Crystal record: Cs2RbTaPo4 (I-42m)

Cs2RbTaPo4 was built from Rb3TaPo4 (I-43m; itself a constructed crystal) by replacing 66.7% of the Rb by Cs in an ordered pattern.

We optimised the atoms and lattice with plane-wave r2SCAN in our DFT code, keeping the symmetry. We then ran the hybrid HSE06 (our DFT code) on the result. For comparison we relaxed it with PBEsol (our DFT code).

Computing times, on virtual CPUs of a shared AMD EPYC server
Method | k-points | One run
r2SCAN (our DFT code) | 5×5×5 | 3.2 min on 1 CPU
PBEsol (our DFT code) | 5×5×5 | 1.7 min on 1 CPU
TPSS (VASP) | 5×5×5 | not given
DSH (VASP) | 3×3×3 | not given
HSE06 (our DFT code) | 3×3×3 | 87 s on 4 CPUs
One run is the wall time to compute the 8-atom cell from scratch, at fixed geometry with those k-points, plus any analysis of its bands, orbitals and charges, which differs between methods. One run of DSH (VASP) leaves out the run for its permittivity.

Spin-orbit coupling splits the 6p bands of Po by 2 eV or more, so the gaps, masses and densities of states of a method without it are rough.

Band gap (eV): r2SCAN gives 1.48, HSE06 gives 1.85, PBEsol gives 1.15
Formation energy (eV/atom): r2SCAN gives −0.760, PBEsol gives −0.508
Volume per atom (Å³): r2SCAN gives 49.83, PBEsol gives 46.79
Harmonic-mean electron mass (m_e): r2SCAN gives 0.797, PBEsol gives 0.725
Harmonic-mean hole mass (m_e): r2SCAN gives 0.85, PBEsol gives 0.75
Mean electronic permittivity: r2SCAN gives 4.80

In r2SCAN the gap is direct; the valence edge is mainly Po p; the conduction edge is mainly Ta d. The hybrid DSH in the program VASP disagrees on the band gap, giving 2.49 eV. The machine-learned potential PET-MAD-S 1.6 has no result, as it shrinks the cell's volume by over 3%, and such a cell with this element isn't given.

At 0 K, r2SCAN finds no imaginary vibration at the zone centre, though PBEsol finds almost no stiffness against one strain.

{"space_group": "I-42m (No. 121)", "abc_angstrom": [9.411, 9.411, 9.002], "angles": [90, 90, 90], "sites": [["Rb", "2b", 0, 0, 0.5], ["Cs", "4c", 0, 0.5, 0], ["Ta", "2a", 0, 0, 0], ["Po", "8i", 0.3335, 0.3335, 0.3263]]}